Relaxed structures: P63/mmc WSe2(0001) on Fm-3m K2SiF6(111)

3 cells of WSe2(0001) on 1 of K2SiF6(111), with [01-10] along [10-1]; the film is strained by −2.2% and −2.2% in the plane and +1.4% along its normal. The learned potential PET-MAD placed the film on the substrate, for up to three pairs of terminations. DFT then relaxed up to 6 Å on each side of the interface, with the rest of the substrate held and the rest of the film rigid, and the same atoms of each slab alone.

The interface (24 F, 8 K, 24 Se, 4 Si and 12 W atoms), relaxed in r2SCAN+rVV10:
72
Lattice="5.5895 0 0 -2.7947 4.8406 0 0 0 56" pbc="T T F"
K -0.003 3.221 6.784
F 1.202 0.691 6.887
F 4.378 0.693 6.888
F 2.79 3.443 6.888
Si 2.79 4.837 7.844
F -0.004 1.377 8.837
F -1.604 4.145 8.837
F 1.594 4.147 8.838
K 2.792 1.609 9.052
K 0 0 11.345
F 2.795 0.226 11.505
F 1.593 2.307 11.505
F 3.996 2.307 11.505
Si 2.795 1.613 12.486
F 1.593 0.92 13.467
F 3.996 0.92 13.467
F 2.795 3.001 13.467
K 0 3.227 13.627
K 2.795 1.613 15.909
F 0 1.84 16.069
F -1.201 3.921 16.069
F 1.201 3.921 16.069
Si 0 3.227 17.05
F -1.201 2.534 18.031
F 1.201 2.534 18.031
F 0 4.614 18.031
K 0 0 18.191
K 0.012 3.236 20.478
F 1.198 0.722 20.667
F 4.394 0.678 20.665
F 2.834 3.468 20.665
Si 0.013 0.009 21.661
F -0.019 1.403 22.615
F 1.615 4.126 22.612
F -1.559 4.18 22.615
K 2.809 1.623 22.695
Se 3.772 0.001 25.815
Se 0.978 1.615 25.815
Se -1.816 3.228 25.815
W 0.046 0.001 27.504
W 2.841 1.615 27.51
W 0.046 3.228 27.506
Se 3.774 0 29.199
Se 0.976 1.614 29.199
Se -1.817 3.23 29.199
Se 0.047 0 32.458
Se 2.842 1.614 32.458
Se 0.047 3.227 32.458
W 3.772 0.001 34.151
W 0.977 1.615 34.151
W -1.818 3.228 34.151
Se 0.047 0.002 35.843
Se 2.841 1.615 35.843
Se 0.047 3.229 35.843
Se 3.767 0.018 39.094
Se 0.972 1.631 39.094
Se -1.823 3.245 39.094
W 0.041 0.017 40.785
W 2.836 1.631 40.785
W 0.041 3.244 40.785
Se 3.768 0.017 42.477
Se 0.974 1.631 42.477
Se -1.821 3.244 42.477
Se 0.045 0.012 45.799
Se 2.839 1.625 45.799
Se 0.045 3.239 45.799
W 3.77 0.013 47.487
W 0.975 1.627 47.487
W -1.82 3.24 47.487
Se 0.047 0.013 49.179
Se 2.841 1.627 49.179
Se 0.047 3.24 49.179

The strained slab of P63/mmc WSe2(0001) alone (24 Se and 12 W atoms), relaxed in r2SCAN+rVV10:
36
Lattice="5.5895 0 0 -2.7947 4.8406 0 0 0 38.4" pbc="T T F"
Se 0.987 1.612 7.503
Se -1.808 3.226 7.503
Se 0.987 4.839 7.503
W 2.85 1.612 9.194
W 0.056 3.226 9.194
W -2.739 4.839 9.194
Se 0.987 1.612 10.887
Se -1.808 3.225 10.887
Se 0.987 4.839 10.887
Se 2.846 1.611 14.189
Se 0.051 3.225 14.189
Se -2.744 4.838 14.189
W 0.981 1.612 15.881
W -1.814 3.226 15.881
W 0.981 4.839 15.881
Se 2.845 1.613 17.574
Se 0.051 3.226 17.574
Se -2.744 4.84 17.574
Se 3.771 0.015 20.824
Se 0.976 1.629 20.824
Se -1.819 3.242 20.824
W 0.045 0.015 22.516
W 2.84 1.628 22.516
W 0.045 3.242 22.516
Se 3.772 0.015 24.208
Se 0.978 1.628 24.208
Se -1.817 3.242 24.208
Se 0.049 0.009 27.529
Se 2.843 1.623 27.529
Se 0.048 3.236 27.529
W 3.774 0.01 29.218
W 0.979 1.624 29.218
W -1.816 3.237 29.218
Se 0.051 0.01 30.91
Se 2.845 1.624 30.91
Se 0.051 3.237 30.91
